Relaxed structures: P-3m1 SnSe2(0001) on Fd-3m Ge(100)

6 cells of SnSe2(0001) on 5 of Ge(100), with [11-20] along [011]; the film is strained by +4.3% and +0.4% in the plane and −2.0% along its normal. The learned potential PET-MAD placed the film on the substrate, for up to three pairs of terminations. DFT then relaxed up to 6 Å on each side of the interface, with the rest of the substrate held and the rest of the film rigid, and the same atoms of each slab alone.

The interface (80 Ge, 10 H, 48 Se and 24 Sn atoms), relaxed in r2SCAN+rVV10:
162
Lattice="4.0008 0 0 0 20.004 0 0 0 60.48" pbc="T T F"
H 1.194 2.016 7.357
H 2.812 2.007 7.362
H 1.194 6.016 7.357
H 2.812 6.008 7.362
H 1.194 10.017 7.357
H 2.812 10.009 7.362
H 1.194 14.018 7.357
H 2.812 14.01 7.362
H 1.194 18.019 7.357
H 2.812 18.011 7.362
Ge 0.005 2.009 8.301
Ge 0.005 6.01 8.301
Ge 0.005 10.011 8.301
Ge 0.005 14.011 8.301
Ge 0.005 18.012 8.301
Ge 0.003 0.008 9.678
Ge 0.003 4.009 9.678
Ge 0.003 8.01 9.678
Ge 0.003 12.011 9.678
Ge 0.003 16.012 9.678
Ge 2.004 0.005 11.087
Ge 2.004 4.005 11.087
Ge 2.004 8.006 11.087
Ge 2.004 12.007 11.087
Ge 2.004 16.008 11.087
Ge 2.001 2.005 12.508
Ge 2.001 6.005 12.508
Ge 2.001 10.006 12.508
Ge 2.001 14.007 12.508
Ge 2.001 18.008 12.508
Ge 0 2 13.925
Ge 0 6.001 13.925
Ge 0 10.002 13.925
Ge 0 14.003 13.925
Ge 0 18.004 13.925
Ge 0 0 15.34
Ge 0 4.001 15.34
Ge 0 8.002 15.34
Ge 0 12.002 15.34
Ge 0 16.003 15.34
Ge 2 0 16.754
Ge 2 4.001 16.754
Ge 2 8.002 16.754
Ge 2 12.002 16.754
Ge 2 16.003 16.754
Ge 2 2 18.169
Ge 2 6.001 18.169
Ge 2 10.002 18.169
Ge 2 14.003 18.169
Ge 2 18.004 18.169
Ge 0 2 19.583
Ge 0 6.001 19.583
Ge 0 10.002 19.583
Ge 0 14.003 19.583
Ge 0 18.004 19.583
Ge 0 0 20.998
Ge 0 4.001 20.998
Ge 0 8.002 20.998
Ge 0 12.002 20.998
Ge 0 16.003 20.998
Ge 2 0 22.412
Ge 2 4.001 22.412
Ge 2 8.002 22.412
Ge 2 12.002 22.412
Ge 2 16.003 22.412
Ge 2 2 23.826
Ge 2 6.001 23.826
Ge 2 10.002 23.826
Ge 2 14.003 23.826
Ge 2 18.004 23.826
Ge 0.003 2.022 25.222
Ge 0.006 13.976 25.226
Ge 3.998 18.005 25.226
Ge 4 6.045 25.284
Ge 3.999 9.96 25.271
Ge 3.988 0.02 26.613
Ge 3.991 15.994 26.604
Ge 3.971 3.996 26.656
Ge 0.004 11.987 26.652
Ge 3.927 8.011 26.817
Ge 1.984 0.026 28.016
Ge 1.989 15.971 27.994
Ge 1.977 4.157 28.09
Ge 2.014 11.888 28.078
Ge 1.912 7.998 28.347
Ge 2 17.995 29.344
Ge 1.957 2.06 29.383
Ge 1.983 13.96 29.368
Ge 2.817 5.98 29.566
Ge 2.747 10.043 29.588
Se 3.942 1.713 30.84
Se 3.975 14.114 30.806
Se 0.002 18 30.775
Se 1.767 4.911 31.6
Se 1.827 11.062 31.659
Se 3.853 7.937 31.846
Sn 3.816 3.628 33.166
Sn 3.795 10.16 33.348
Sn 1.904 19.918 33.288
Sn 1.865 6.919 33.46
Sn 1.902 13.693 33.546
Sn 3.858 16.668 33.897
Se 1.867 2.354 34.529
Se 3.86 5.722 34.915
Se 1.819 9.125 34.949
Se 3.897 12.364 34.874
Se 3.906 19.152 34.998
Se 1.855 15.696 35.47
Se 3.861 1.311 38.027
Se 1.861 4.645 38.027
Se 3.861 7.979 38.027
Se 1.861 11.313 38.027
Se 3.861 14.647 38.027
Se 1.861 17.981 38.027
Sn 1.859 0.195 39.575
Sn 3.859 3.529 39.575
Sn 1.859 6.863 39.575
Sn 3.859 10.197 39.575
Sn 1.859 13.531 39.575
Sn 3.859 16.865 39.575
Se 1.86 2.411 41.119
Se 3.86 5.745 41.119
Se 1.86 9.079 41.119
Se 3.86 12.413 41.119
Se 1.86 15.747 41.119
Se 3.86 19.081 41.119
Se 3.861 1.311 44.122
Se 1.861 4.645 44.122
Se 3.861 7.979 44.122
Se 1.861 11.313 44.122
Se 3.861 14.647 44.122
Se 1.861 17.981 44.122
Sn 1.859 0.195 45.67
Sn 3.859 3.529 45.67
Sn 1.859 6.863 45.67
Sn 3.859 10.197 45.67
Sn 1.859 13.531 45.67
Sn 3.859 16.865 45.67
Se 1.86 2.411 47.214
Se 3.86 5.745 47.214
Se 1.86 9.079 47.214
Se 3.86 12.413 47.214
Se 1.86 15.747 47.214
Se 3.86 19.081 47.214
Se 3.865 1.292 50.18
Se 1.864 4.626 50.18
Se 3.865 7.96 50.18
Se 1.864 11.294 50.18
Se 3.865 14.628 50.18
Se 1.864 17.962 50.18
Sn 1.864 0.174 51.726
Sn 3.864 3.508 51.726
Sn 1.864 6.842 51.726
Sn 3.864 10.176 51.726
Sn 1.864 13.51 51.726
Sn 3.864 16.844 51.726
Se 1.863 2.389 53.263
Se 3.864 5.723 53.263
Se 1.863 9.057 53.263
Se 3.864 12.391 53.263
Se 1.863 15.725 53.263
Se 3.864 19.059 53.263

The strained slab of P-3m1 SnSe2(0001) alone (48 Se and 24 Sn atoms), relaxed in r2SCAN+rVV10:
72
Lattice="4.0008 0 0 0 20.004 0 0 0 34.56" pbc="T T F"
Se 3.838 1.346 6.63
Se 1.837 4.679 6.63
Se 3.84 8.013 6.632
Se 1.838 11.347 6.63
Se 3.838 14.68 6.632
Se 1.841 18.015 6.63
Sn 1.838 0.236 8.173
Sn 3.838 3.57 8.173
Sn 1.839 6.904 8.174
Sn 3.838 10.237 8.174
Sn 1.838 13.571 8.175
Sn 3.841 16.905 8.174
Se 1.837 2.461 9.719
Se 3.84 5.795 9.718
Se 1.838 9.129 9.72
Se 3.838 12.462 9.72
Se 1.84 15.797 9.72
Se 3.838 19.131 9.719
Se 3.833 1.336 12.686
Se 1.833 4.67 12.686
Se 3.833 8.004 12.686
Se 1.833 11.338 12.686
Se 3.833 14.672 12.686
Se 1.833 18.006 12.686
Sn 1.831 0.22 14.235
Sn 3.831 3.554 14.235
Sn 1.831 6.888 14.235
Sn 3.831 10.222 14.235
Sn 1.831 13.556 14.235
Sn 3.831 16.89 14.235
Se 1.832 2.436 15.778
Se 3.832 5.77 15.778
Se 1.832 9.104 15.778
Se 3.832 12.438 15.778
Se 1.832 15.772 15.778
Se 3.832 19.106 15.778
Se 3.833 1.336 18.781
Se 1.833 4.67 18.781
Se 3.833 8.004 18.781
Se 1.833 11.338 18.781
Se 3.833 14.672 18.781
Se 1.833 18.006 18.781
Sn 1.831 0.22 20.33
Sn 3.831 3.554 20.33
Sn 1.831 6.888 20.33
Sn 3.831 10.222 20.33
Sn 1.831 13.556 20.33
Sn 3.831 16.89 20.33
Se 1.832 2.436 21.873
Se 3.832 5.77 21.873
Se 1.832 9.104 21.873
Se 3.832 12.438 21.873
Se 1.832 15.772 21.873
Se 3.832 19.106 21.873
Se 3.836 1.317 24.839
Se 1.836 4.651 24.839
Se 3.836 7.985 24.839
Se 1.836 11.319 24.839
Se 3.836 14.653 24.839
Se 1.836 17.987 24.839
Sn 1.836 0.199 26.385
Sn 3.836 3.533 26.385
Sn 1.836 6.867 26.385
Sn 3.836 10.201 26.385
Sn 1.836 13.535 26.385
Sn 3.836 16.869 26.385
Se 1.835 2.414 27.922
Se 3.835 5.748 27.922
Se 1.835 9.082 27.922
Se 3.835 12.416 27.922
Se 1.835 15.75 27.922
Se 3.835 19.084 27.922
